Relaxed structures from a DFT study of one HCl molecule in hydrogenated amorphous silicon carbonitride (SiCN:H) with 39% H (modelled as Si36N22C28H54)

They can include metastable forms, forms that only their symmetry keeps from distorting, and reference structures, such as a clean host or a free molecule. Many lattices were held, and may come from another functional. Learned potentials proposed many of the starting structures, and made any amorphous part.

A cell of the film with one added HCl (28 C, 1 Cl, 55 H, 22 N and 36 Si atoms), relaxed in r2SCAN+rVV10:
142
Lattice="11.5256 -0.1591 -0.205 -0.1579 11.5632 0.3042 -0.2046 0.3051 11.4798" pbc="T T T"
H 8.478 4.97 0.142
C 0.549 6.865 0.23
H 10.506 8.969 0.244
H -0.029 3.522 0.284
C 5.872 3.792 0.272
C 5.536 7.55 0.343
Si 0.417 8.747 0.31
Si 5.949 1.941 0.367
H 8.164 1.13 0.496
H 4.861 4.132 0.535
H 1.54 6.591 0.613
H 5.329 6.528 0.696
Si 10.786 5.574 0.787
H 6.567 4.27 0.973
C 11.446 3.826 1.073
N 2.241 2.072 1.532
H 10.641 3.293 1.605
N 5.707 10.328 1.571
N 1.254 9.402 1.711
Si 2.954 9.656 1.695
H 2.55 4.622 1.776
Si 5.623 8.605 1.926
N 5.632 1.445 1.973
H 9.031 6.084 2.08
H 7.872 8.332 2.062
Si 1.528 3.6 2.151
N 10.037 6.182 2.23
H 9.99 9.022 2.211
H 3.608 7.338 2.283
H 4.994 2.147 2.35
N 3.357 11.14 2.568
H 1.41 6.338 2.697
C 3.899 8.323 2.697
N 7.113 8.318 2.745
Si 5.092 11.389 2.743
H 0.034 0.48 2.832
Si 2.492 0.863 2.799
H 7.581 5.347 2.805
H 4.658 4.787 3.064
C 10.486 8.898 3.181
H 6.71 2.733 3.271
Si 0.648 9.717 3.316
H 8.3 0.935 3.404
H 9.039 3.482 3.626
Si 10.288 7.102 3.67
C 0.737 11.589 3.651
H 9.931 9.529 3.871
N 3.338 1.734 4.088
C 1.22 3.921 4.092
Si 1.487 5.813 4.082
C 6.263 2.858 4.256
Si 7.905 5.501 4.253
H 0.73 0.191 4.422
Si 5.262 4.413 4.373
Si 3.153 8.189 4.439
Si 7.61 8.53 4.378
Si 7.645 0.121 4.466
N 1.497 8.752 4.493
C 5.664 11.304 4.467
Si 5.024 1.431 4.627
C 9.049 3.944 4.631
C 8.734 7.091 4.671
Si 11 4.332 4.946
N 2.885 6.473 4.854
N 8.217 10.12 4.862
N 6.332 5.629 4.984
C -0.017 6.399 5.036
Si 2.56 2.972 5.154
N 6.213 8.375 5.331
Si 7.672 2.866 5.532
H 9.046 10.107 5.452
C 4.03 4.057 5.688
H 9.027 6.996 5.724
Si 5.427 9.87 5.71
N 7.778 1.124 5.941
Si 0.749 7.986 5.892
C 3.764 9.2 5.899
H 2.999 9.97 5.972
Si 6.05 6.875 6.158
H 9.956 8.725 6.174
H 11.216 9.995 6.184
H 11.313 3.798 6.289
Si 3.373 5.62 6.323
H 2.354 11.395 6.292
C 4.885 1.384 6.409
C 10.983 8.955 6.45
H 10.878 6.018 6.779
Si 3.186 0.74 6.941
H 0.995 1.917 6.899
C 2.044 2.242 6.883
Si 6.457 0.69 7.046
Si 5.059 3.157 6.971
N 4.537 6.707 6.973
C 6.899 3.639 7.064
H 7.044 4.717 7.096
H 7.124 6.801 7.183
N 1.88 7.802 7.249
Si 3.6 8.121 7.397
C 6.078 10.439 7.355
H 11.035 8.881 7.537
N 2.32 5.032 7.58
H 6.972 9.86 7.622
H 7.301 3.236 7.994
Cl 10.414 6.016 8.021
H 1.359 7.621 8.105
H 1.813 5.696 8.15
Si 2.548 3.449 8.284
N 4.243 3.093 8.503
N 6.344 1.305 8.682
Si 4.924 10.288 8.797
H 8.972 11.107 8.842
N 4.164 8.713 8.937
C 3.461 11.544 8.877
H 9.577 1.114 9.235
Si 4.642 1.531 9.161
C 9.047 0.174 9.431
H 0.968 8.896 9.453
H -0.143 10.249 9.629
Si 7.276 0.498 9.889
C 1.993 3.43 10.114
C 0.733 9.762 10.077
H 0.896 3.428 10.194
Si 2.204 10.911 10.227
H 9.348 5.024 10.258
C 6.016 10.569 10.299
H 2.32 4.43 10.452
H 0.357 6.89 10.644
H 9.397 11.215 10.556
N 1.651 0.686 10.744
H 5.886 4.452 10.739
H 8.823 6.662 10.671
H 2.906 7.263 10.668
Si 3.906 8.363 10.655
H 6.476 9.66 10.688
H 0.645 0.671 10.878
C 4.373 1.387 10.967
C 9.135 5.698 11.092
N 7.218 1.524 11.286
Si 2.544 2.028 11.32
H 6.3 7.783 11.312
C 3.292 9.967 11.399
Si 4.759 11.08 11.545

A cell of the film with one added HCl (28 C, 1 Cl, 55 H, 22 N and 36 Si atoms), relaxed in r2SCAN+rVV10:
142
Lattice="11.5256 -0.1591 -0.205 -0.1579 11.5632 0.3042 -0.2046 0.3051 11.4798" pbc="T T T"
C 0.5 6.866 0.184
H 10.505 9.005 0.22
H -0.013 3.504 0.316
C 5.887 3.804 0.271
C 5.548 7.571 0.341
Si 0.407 8.754 0.292
Si 5.943 1.953 0.376
H 8.152 1.123 0.512
H 1.501 6.576 0.529
H 4.895 4.163 0.579
H 5.358 6.542 0.685
Si 10.768 5.545 0.766
H 6.628 4.282 0.923
C -0.051 3.986 1.303
N 2.24 2.064 1.539
H 10.671 3.303 1.642
N 5.705 10.343 1.574
N 1.251 9.393 1.701
Si 2.95 9.657 1.693
H 2.589 4.596 1.802
Si 5.623 8.62 1.93
N 5.617 1.458 1.98
H 8.988 6.167 1.992
H 7.872 8.427 2.07
Si 1.547 3.593 2.172
N 9.992 6.19 2.178
H 9.999 9.041 2.159
H 4.967 2.154 2.349
H 3.615 7.341 2.285
H 1.483 6.311 2.644
N 3.35 11.137 2.576
C 3.899 8.328 2.698
Si 5.084 11.398 2.747
H 0.027 0.486 2.837
Si 2.485 0.86 2.808
H 7.572 5.352 2.805
N 7.117 8.349 2.753
H 4.655 4.801 3.065
C 10.469 8.906 3.139
H 6.704 2.747 3.272
Si 0.637 9.716 3.306
H 8.292 0.954 3.406
H 9.056 3.499 3.644
Si 10.277 7.106 3.618
C 0.729 11.586 3.652
H 9.904 9.537 3.822
Si 1.497 5.815 4.043
N 3.333 1.738 4.094
C 1.225 3.925 4.11
Si 7.908 5.513 4.246
C 6.259 2.871 4.258
H 0.719 0.17 4.426
Si 5.256 4.421 4.372
Si 3.137 8.203 4.435
Si 7.622 8.55 4.385
Si 7.639 0.14 4.469
N 1.48 8.759 4.491
C 5.66 11.316 4.47
Si 5.019 1.443 4.63
C 9.048 3.965 4.647
C 8.742 7.104 4.663
N 2.877 6.485 4.852
N 8.221 10.143 4.867
Si 10.992 4.396 4.982
N 6.329 5.643 4.976
C -0.013 6.41 4.952
Si 2.557 2.982 5.16
N 6.226 8.394 5.346
Si 7.669 2.883 5.534
H 9.05 10.149 5.456
C 4.027 4.07 5.69
H 9.087 7.007 5.701
Si 5.423 9.889 5.715
N 7.773 1.141 5.945
Si 0.734 7.936 5.872
C 3.76 9.21 5.894
H 10.012 8.853 6.01
H 2.995 9.981 5.966
Si 6.021 6.886 6.124
Si 3.36 5.63 6.321
H 2.352 11.406 6.299
C 4.879 1.402 6.412
H 11.292 3.912 6.351
C 10.976 8.835 6.506
H -0.165 10.017 6.819
Si 3.182 0.754 6.946
H 0.991 1.935 6.903
C 2.041 2.257 6.891
Si 5.053 3.171 6.974
N 4.533 6.719 6.966
Si 6.45 0.709 7.05
C 6.892 3.655 7.066
H 7.028 4.734 7.09
H 7.106 6.784 7.168
N 1.879 7.783 7.235
Si 3.592 8.134 7.392
C 6.068 10.461 7.355
H 10.785 8.453 7.513
N 2.325 5.043 7.596
H 6.97 9.897 7.626
H 7.293 3.257 7.999
H 1.357 7.67 8.102
H 1.864 5.726 8.181
H 7.826 7.559 8.245
Si 2.547 3.459 8.294
N 4.242 3.105 8.509
N 6.343 1.325 8.686
Si 4.92 10.302 8.799
H 8.995 11.243 8.799
N 4.159 8.723 8.933
C 3.459 11.558 8.88
Cl 8.528 8.27 9.098
Si 4.64 1.544 9.167
H 9.58 1.178 9.348
C 9.051 0.222 9.441
H 1.005 8.899 9.447
H -0.135 10.226 9.589
Si 7.273 0.514 9.894
H 9.522 5.295 10.049
C 1.992 3.439 10.124
C 0.742 9.764 10.061
H 0.895 3.439 10.208
Si 2.201 10.922 10.226
C 6.009 10.587 10.3
H 2.324 4.436 10.466
H 9.385 11.187 10.523
H 0.278 6.919 10.591
N 1.645 0.694 10.744
H 5.855 4.445 10.722
H 2.914 7.273 10.678
Si 3.911 8.376 10.656
H 6.476 9.68 10.683
H 0.64 0.675 10.882
C 4.368 1.401 10.973
H 8.426 6.301 10.995
C 9.156 5.489 11.064
N 7.211 1.531 11.298
Si 2.54 2.032 11.328
H 6.312 7.828 11.308
H 8.627 4.585 11.393
C 3.291 9.978 11.399
Si 4.756 11.095 11.547

A cell of the film with one added HCl (28 C, 1 Cl, 55 H, 22 N and 36 Si atoms), relaxed in r2SCAN+rVV10:
142
Lattice="11.5256 -0.1591 -0.205 -0.1579 11.5632 0.3042 -0.2046 0.3051 11.4798" pbc="T T T"
H 11.466 3.372 0.052
C 0.589 6.889 0.232
H 10.501 8.951 0.243
C 5.935 3.775 0.257
Si 0.42 8.766 0.309
Si 5.971 1.924 0.365
C 5.506 7.547 0.356
H 8.171 1.069 0.504
H 4.949 4.144 0.572
H 1.571 6.625 0.64
Si 10.795 5.607 0.749
H 5.291 6.527 0.71
H 6.682 4.242 0.911
C 11.426 3.846 1.042
N 2.225 2.069 1.533
H 10.611 3.332 1.579
N 5.691 10.325 1.575
H 2.54 4.609 1.746
N 1.238 9.421 1.722
Si 2.938 9.667 1.702
Si 5.601 8.605 1.938
N 5.641 1.443 1.973
H 9.011 6.161 1.994
Si 1.508 3.6 2.128
H 7.853 8.394 2.065
N 10.014 6.197 2.185
H 9.988 9.056 2.181
H 5.006 2.152 2.343
H 3.582 7.349 2.297
H 1.49 6.331 2.648
N 3.346 11.15 2.571
C 3.875 8.333 2.71
Si 5.082 11.392 2.745
Si 2.479 0.869 2.807
H 7.581 5.332 2.808
N 7.099 8.326 2.752
H 0.021 0.494 2.859
H 4.653 4.791 3.063
C 10.461 8.916 3.159
H 6.707 2.737 3.273
Si 0.627 9.729 3.33
H 8.286 0.934 3.4
H 9.049 3.474 3.65
Si 10.273 7.114 3.626
C 0.726 11.598 3.671
H 9.893 9.54 3.846
Si 1.5 5.822 4.037
N 3.332 1.739 4.091
C 1.211 3.928 4.076
C 6.259 2.861 4.259
Si 7.903 5.502 4.251
H 0.727 0.191 4.445
Si 5.257 4.416 4.373
Si 7.602 8.53 4.384
Si 7.63 0.125 4.465
Si 3.123 8.204 4.452
N 1.461 8.76 4.517
C 5.651 11.304 4.469
Si 5.017 1.433 4.629
C 9.053 3.95 4.649
C 8.735 7.094 4.661
Si 10.999 4.394 4.905
C -0.015 6.404 4.949
N 2.871 6.482 4.859
N 8.204 10.125 4.866
N 6.329 5.631 4.984
Si 2.55 2.978 5.149
N 6.203 8.376 5.335
Si 7.665 2.868 5.542
H 9.026 10.129 5.464
C 4.018 4.061 5.684
H 9.067 6.996 5.702
Si 5.414 9.87 5.713
N 7.77 1.124 5.941
Si 0.721 7.921 5.893
C 3.748 9.204 5.908
H 9.993 8.836 6.017
H 2.985 9.975 5.989
Si 6.041 6.874 6.158
Si 3.361 5.621 6.324
H 2.342 11.406 6.297
C 4.88 1.385 6.411
H -0.141 4.046 6.465
C 10.931 8.767 6.556
Si 3.18 0.748 6.944
H 0.992 1.918 6.915
C 2.038 2.255 6.891
Si 5.049 3.158 6.966
N 4.527 6.706 6.974
H -0.209 9.932 6.971
Si 6.453 0.688 7.05
C 6.881 3.638 7.064
H 7.028 4.715 7.105
H 7.116 6.8 7.185
N 1.869 7.771 7.249
H 10.73 3.623 7.428
Si 3.586 8.116 7.398
C 6.065 10.437 7.356
H 10.694 8.299 7.521
N 2.318 5.031 7.597
H 6.957 9.854 7.623
H 7.277 3.23 7.993
H 1.355 7.647 8.119
H 1.903 5.721 8.209
Si 2.556 3.452 8.303
N 4.25 3.087 8.504
Cl 10.15 3.394 8.593
N 6.353 1.291 8.689
Si 4.906 10.284 8.795
H 8.907 10.985 8.842
N 4.141 8.711 8.938
C 3.455 11.549 8.877
Si 4.649 1.527 9.165
H 9.66 0.886 9.338
H 0.941 8.928 9.438
H -0.163 10.281 9.631
C 8.862 11.572 9.767
Si 7.272 0.456 9.892
H 9.546 5.615 9.978
C 2.054 3.463 10.147
C 0.714 9.79 10.072
Si 2.192 10.927 10.225
H 0.967 3.546 10.261
C 5.988 10.549 10.3
H 2.475 4.434 10.467
H 0.427 6.906 10.649
H 9.272 10.944 10.569
N 1.649 0.71 10.733
H 5.9 4.418 10.708
H 2.891 7.263 10.663
Si 3.884 8.366 10.658
H 6.446 9.636 10.681
H 0.64 0.72 10.843
H 8.72 6.855 10.93
C 4.38 1.384 10.972
C 9.197 5.867 10.982
H 8.424 5.136 11.247
N 7.232 1.482 11.289
Si 2.556 2.035 11.327
H 6.272 7.771 11.329
C 3.268 9.971 11.403
Si 4.744 11.073 11.548

A cell of the film with one added HCl (28 C, 1 Cl, 55 H, 22 N and 36 Si atoms), relaxed in r2SCAN+rVV10:
142
Lattice="11.5256 -0.1591 -0.205 -0.1579 11.5632 0.3042 -0.2046 0.3051 11.4798" pbc="T T T"
C 5.902 3.823 0.228
C 0.592 6.905 0.173
H 10.498 8.966 0.196
Si 5.949 1.972 0.333
H -0.048 3.52 0.26
C 5.5 7.582 0.308
Si 0.417 8.783 0.263
H 8.157 1.139 0.466
H 4.913 4.187 0.54
H 1.574 6.645 0.583
Si 10.807 5.612 0.689
H 5.286 6.561 0.66
H 6.644 4.294 0.883
C 11.443 3.864 1.03
N 2.239 2.106 1.492
N 5.688 10.359 1.534
H 10.631 3.368 1.586
H 2.554 4.637 1.73
N 1.237 9.436 1.673
Si 2.935 9.694 1.658
N 5.62 1.48 1.936
H 8.994 6.151 1.926
Si 5.592 8.636 1.893
H 7.84 8.357 2.007
Si 1.523 3.628 2.113
N 9.999 6.242 2.09
H 9.955 9.11 2.147
H 4.977 2.181 2.307
H 3.575 7.379 2.26
N 3.343 11.177 2.529
H 1.494 6.342 2.601
N 7.087 8.342 2.698
C 3.866 8.365 2.669
Si 5.076 11.424 2.704
H 0.024 0.519 2.752
Si 2.479 0.898 2.758
H 7.568 5.365 2.751
H 4.645 4.834 3.02
C 10.457 8.941 3.106
H 6.693 2.768 3.228
Si 0.62 9.755 3.277
H 8.285 0.977 3.363
H 9.043 3.516 3.588
Si 10.268 7.132 3.552
C 0.72 11.627 3.582
H 9.916 9.549 3.826
Si 1.492 5.839 3.995
N 3.321 1.762 4.058
C 1.22 3.949 4.055
C 6.245 2.897 4.213
Si 7.898 5.535 4.194
H 0.694 0.245 4.343
Si 5.254 4.457 4.327
Si 7.601 8.565 4.324
Si 7.625 0.159 4.416
Si 3.105 8.244 4.412
C 5.646 11.341 4.427
N 1.439 8.803 4.49
Si 5.009 1.467 4.589
C 9.04 3.983 4.59
C 8.732 7.125 4.59
N 2.858 6.521 4.817
N 8.198 10.159 4.804
Si 10.982 4.413 4.924
N 6.328 5.67 4.932
C -0.027 6.422 4.883
Si 2.559 3.021 5.115
N 6.202 8.418 5.279
H 9.074 10.193 5.319
Si 7.659 2.909 5.483
C 4.027 4.105 5.644
H 9.076 7.03 5.627
Si 5.412 9.908 5.668
Si 0.701 7.921 5.849
N 7.748 1.165 5.895
C 3.741 9.253 5.861
H 2.98 10.027 5.941
Si 6.044 6.918 6.102
H 9.98 8.898 6.067
Cl 10.594 0.449 6.252
H 11.285 3.943 6.297
Si 3.366 5.667 6.279
H 2.269 11.447 6.304
H 0.301 0.222 6.424
C 4.866 1.422 6.373
C 10.872 8.608 6.611
Si 3.162 0.799 6.92
H 0.997 2.089 6.905
C 2.061 2.328 6.864
Si 5.055 3.2 6.927
N 4.533 6.757 6.919
Si 6.442 0.724 7.008
C 6.893 3.677 7.017
H 7.029 4.756 7.052
H 7.123 6.844 7.127
H 11.266 9.475 7.143
N 1.869 7.803 7.199
Si 3.583 8.16 7.348
C 6.061 10.474 7.314
H 10.536 7.89 7.375
N 2.343 5.089 7.569
H 6.958 9.898 7.58
H 7.293 3.27 7.947
H 1.36 7.689 8.073
H 1.928 5.782 8.176
Si 2.579 3.512 8.265
N 4.269 3.14 8.476
N 6.35 1.332 8.646
Si 4.905 10.324 8.755
C 3.45 11.591 8.842
N 4.135 8.754 8.892
H 8.975 11.021 8.912
Si 4.65 1.572 9.127
H 9.606 1.044 9.239
H 0.932 8.963 9.391
C 9.036 0.135 9.462
H -0.169 10.317 9.601
Si 7.266 0.512 9.861
H 9.666 5.317 9.943
C 0.712 9.821 10.031
C 2.018 3.487 10.091
H 0.921 3.5 10.169
Si 2.189 10.959 10.19
C 5.991 10.594 10.26
H 2.36 4.478 10.44
H 8.828 6.723 10.615
H 0.437 6.932 10.587
H 2.886 7.3 10.613
Si 3.881 8.402 10.611
H 6.447 9.682 10.646
H 9.338 11.203 10.631
N 1.641 0.74 10.699
H 5.868 4.465 10.679
H 0.637 0.723 10.846
C 4.371 1.424 10.931
C 9.264 5.748 10.869
H 8.45 5.092 11.199
N 7.212 1.54 11.255
Si 2.547 2.07 11.285
H 6.268 7.81 11.285
C 3.269 10.005 11.361
Si 4.742 11.112 11.508

A cell of the film with one added HCl (28 C, 1 Cl, 55 H, 22 N and 36 Si atoms), relaxed in r2SCAN+rVV10:
142
Lattice="11.5256 -0.1591 -0.205 -0.1579 11.5632 0.3042 -0.2046 0.3051 11.4798" pbc="T T T"
C 6.012 3.738 0.243
H 1.066 4.537 0.164
C 0.463 7.109 0.236
Si 0.346 8.959 0.322
H 10.462 9.264 0.261
Si 5.985 1.89 0.387
C 5.469 7.53 0.381
H 11.347 3.293 0.473
H 5.03 4.139 0.528
H 1.469 6.882 0.613
H 7.92 0.654 0.652
H 5.244 6.513 0.738
Si 10.85 5.667 0.766
H 6.759 4.192 0.904
C 0.412 4.308 1.014
Cl 9.696 1.982 1.631
N 2.25 2.088 1.573
N 5.683 10.309 1.606
N 1.218 9.496 1.749
Si 2.92 9.684 1.73
N 5.672 1.426 2.001
Si 5.574 8.585 1.964
H 2.864 4.556 2.118
H 9.047 5.837 2.124
H 7.811 8.164 2.103
H 10.016 8.988 2.149
Si 1.675 3.66 2.217
N 10.026 6.115 2.222
H 3.54 7.352 2.314
H 5.065 2.151 2.385
H 10.549 2.252 2.559
N 3.351 11.157 2.601
H 1.464 6.299 2.685
C 3.841 8.333 2.731
Si 2.483 0.871 2.839
N 7.057 8.268 2.784
Si 5.085 11.383 2.78
H 0.027 0.465 2.874
H 7.57 5.314 2.879
H 4.729 4.822 3.098
C 10.456 8.876 3.146
H 6.726 2.728 3.322
Si 0.612 9.734 3.368
H 8.252 0.933 3.485
Si 10.265 7.079 3.645
H 9.029 3.503 3.704
C 0.727 11.6 3.717
H 9.832 9.491 3.79
N 3.332 1.738 4.125
C 1.19 3.909 4.14
Si 1.469 5.805 4.086
C 6.263 2.849 4.301
Si 7.897 5.491 4.325
Si 5.274 4.413 4.416
Si 7.581 8.514 4.405
Si 7.614 0.107 4.522
H 0.713 0.226 4.483
Si 3.101 8.192 4.476
N 1.441 8.747 4.542
C 5.636 11.292 4.51
Si 5.013 1.427 4.666
C 9.04 3.946 4.715
C 8.729 7.09 4.685
N 2.853 6.471 4.887
N 8.191 10.106 4.881
Si 10.973 4.385 5.034
C -0.035 6.396 5.002
N 6.333 5.622 5.059
Si 2.548 2.972 5.187
N 6.189 8.372 5.37
H 9.078 10.123 5.376
Si 7.665 2.85 5.587
C 4.022 4.055 5.713
H 9.076 7.016 5.723
Si 5.39 9.861 5.747
Si 0.697 7.917 5.925
C 3.726 9.192 5.934
N 7.761 1.106 6.001
H 9.975 8.854 6.05
H 2.964 9.963 6.01
Si 6.029 6.879 6.21
Si 3.356 5.614 6.347
H 2.349 11.393 6.325
C 4.875 1.383 6.447
H 11.294 3.897 6.396
C 10.918 8.784 6.58
H 0.986 1.922 6.931
C 2.037 2.24 6.91
Si 3.177 0.742 6.971
Si 5.052 3.155 7.001
N 4.51 6.705 7.008
H -0.215 9.948 6.981
Si 6.438 0.679 7.094
C 6.89 3.625 7.114
H 7.037 4.702 7.149
H 7.097 6.823 7.246
N 1.843 7.766 7.283
Si 3.558 8.109 7.426
C 6.042 10.428 7.391
N 2.314 5.018 7.613
H 10.683 8.331 7.552
H 6.932 9.842 7.656
H 7.275 3.214 8.047
H 1.857 5.702 8.201
H 1.331 7.669 8.158
Si 2.553 3.436 8.306
N 4.246 3.088 8.534
N 6.338 1.289 8.734
Si 4.883 10.271 8.826
H 8.927 11.012 8.816
C 3.449 11.556 8.909
N 4.104 8.706 8.967
H 9.518 1.046 9.155
Si 4.637 1.528 9.201
H 0.864 8.994 9.467
H -0.159 10.421 9.598
C 8.857 11.664 9.694
Si 7.261 0.422 9.902
H 9.711 5.312 10.042
C 2.022 3.418 10.128
C 0.679 9.889 10.065
H 0.93 3.44 10.233
Si 2.19 10.953 10.25
C 5.976 10.519 10.322
H 2.391 4.415 10.43
H 9.398 11.18 10.516
H 6.007 4.36 10.693
H 0.286 7.121 10.654
H 2.846 7.264 10.695
Si 3.848 8.363 10.687
H 6.419 9.599 10.703
N 1.646 0.713 10.793
H 8.665 6.508 10.821
H 0.635 0.74 10.878
C 4.368 1.382 11.007
C 9.287 5.624 11.005
N 7.226 1.381 11.344
H 8.63 4.814 11.34
Si 2.556 2.039 11.363
H 6.232 7.743 11.351
C 3.249 9.974 11.428
Si 4.737 11.064 11.576

A cell of the film with one added HCl (28 C, 1 Cl, 55 H, 22 N and 36 Si atoms), relaxed in r2SCAN+rVV10:
142
Lattice="11.5422 -0.4428 -0.017 -0.4551 11.1188 -0.7802 -0.0184 -0.7588 11.5805" pbc="T T T"
H 0.389 0.962 -0.054
Si 1.506 5.266 0.021
Si 5.457 7.436 -0.044
Si 2.521 2.326 0.081
N 11.329 4.292 0.108
H 2.979 7.944 0.19
Si 4.745 4.526 0.253
H 4.437 0.865 0.369
Cl 8.193 0.115 0.476
H 6.054 8.662 0.55
H 8.9 1.214 0.613
N 5.611 3.07 0.57
H 1.518 6.574 0.733
Si 11.229 2.714 0.823
C 2.802 4.098 0.814
H 2.995 0.031 0.93
H 9.77 2.37 0.935
C 3.529 0.99 0.969
H 10.695 10.444 0.988
Si 7.704 5.463 1.091
C 5.789 5.93 1.06
H 8.415 7.743 1.412
H 1.357 0.016 1.82
Si 6.234 3.107 2.144
N 7.765 3.998 2.146
H 9.599 6.66 2.071
C 8.519 6.853 2.05
H 4.486 9.248 2.164
C 0.464 -0.017 2.438
H 0.109 10.262 2.351
C 0.429 3.16 2.511
Si 2.17 3.853 2.595
H 6.936 9.096 2.552
H 2.878 10.293 2.604
Si 4.036 1.334 2.728
N 5.865 1.599 2.921
H 9.387 0.735 2.957
Si 5.503 5.804 2.955
H -0.172 3.84 3.125
N 5.171 4.119 3.076
H 10.369 4.999 3.143
H 1.211 5.895 3.179
N 6.604 8.498 3.309
Si 0.113 1.55 3.4
N 3.11 2.671 3.436
Si 4.885 8.632 3.442
N 1.983 5.337 3.549
N 4.316 6.991 3.523
Si 7.769 7.282 3.717
N 3.554 0.08 3.777
N 9.966 0.998 3.755
Si 8.12 4.398 3.872
H -0.046 7.573 4.021
H 7.194 10.379 4.013
C 9.895 4.998 4.133
H 10.515 9.665 4.123
C 6.877 5.787 4.282
Si 4.303 3.395 4.433
Si 3.111 6.224 4.513
Si 6.514 1.618 4.579
H 0.846 1.621 4.678
H 10.39 4.213 4.721
N 9.01 7.686 4.824
N 4.253 9.562 4.787
Si 10.387 6.649 4.889
C 7.883 2.909 4.96
C -0.435 10.268 5.041
C 7.571 0.242 5.241
Si 9.052 1.358 5.16
H 9.052 8.595 5.262
H 0.045 9.331 5.328
Si 4.051 0.103 5.412
C 4.073 4.93 5.428
C 4.961 1.891 5.522
H 0.838 -0.167 5.568
N 2.547 7.398 5.724
Si 5.794 5.655 5.86
H 6.36 8.059 5.937
Si 3.942 8.458 6.136
H 11.174 1.633 6.212
H 1.029 4.512 6.196
H 7.229 0.104 6.275
C 5.562 7.466 6.409
H 3.004 0.169 6.461
C 10.214 1.26 6.621
H 7.878 9.72 6.557
C 11.008 6.658 6.663
Si 7.883 3.468 6.774
Si 1.325 6.864 6.926
H 10.72 7.667 7.004
Si 3.285 4.755 7.059
C 1.474 5.038 7.051
Si 10.688 -0.452 7.222
Si 5.174 2.677 7.187
C 8.726 9.87 7.231
N 9.501 3.96 7.265
C 6.294 4.336 7.264
H 7.775 2.145 7.471
H 5.723 7.563 7.486
C 3.738 9.531 7.648
H 4.461 10.354 7.556
N 3.62 3.203 7.704
H 8.955 8.915 7.717
Si 9.995 5.534 7.849
H 2.743 9.964 7.767
H 7.948 6.771 7.888
H 1.404 -0.307 8
Si 10.125 2.46 8.023
H 5.698 1.73 8.21
N 4.069 5.821 8.242
N 8.677 6.398 8.491
N 1.815 7.349 8.539
H -0.166 10.277 8.479
C 0.498 -0.025 8.554
N 0.257 2.874 8.626
H 3.975 8.976 8.557
Si 0.798 4.505 8.71
H 8.838 -0.564 8.8
Si 5.521 5.078 8.916
H 1.428 8.185 8.962
H 3.434 0.938 9.336
Si 3.369 3.331 9.407
C 10.9 5.047 9.356
Si 2.929 6.341 9.445
H 6.255 7.343 9.384
Si 0.944 1.513 9.488
H 8.227 2.38 9.735
C 9.321 2.361 9.706
C 2.8 1.671 9.841
C 2.149 4.687 9.889
H -0.239 6.363 9.902
C 6.357 6.395 9.94
N 4.858 3.924 10.098
Si 8.175 6.226 10.146
H 9.662 1.442 10.2
Si 10.005 3.93 10.565
H 3.859 8.241 10.701
H 8.753 7.373 10.899
C 3.69 7.18 10.951
N 8.536 4.763 11.102
C 0.629 1.257 11.359
H 6.059 1.869 11.365
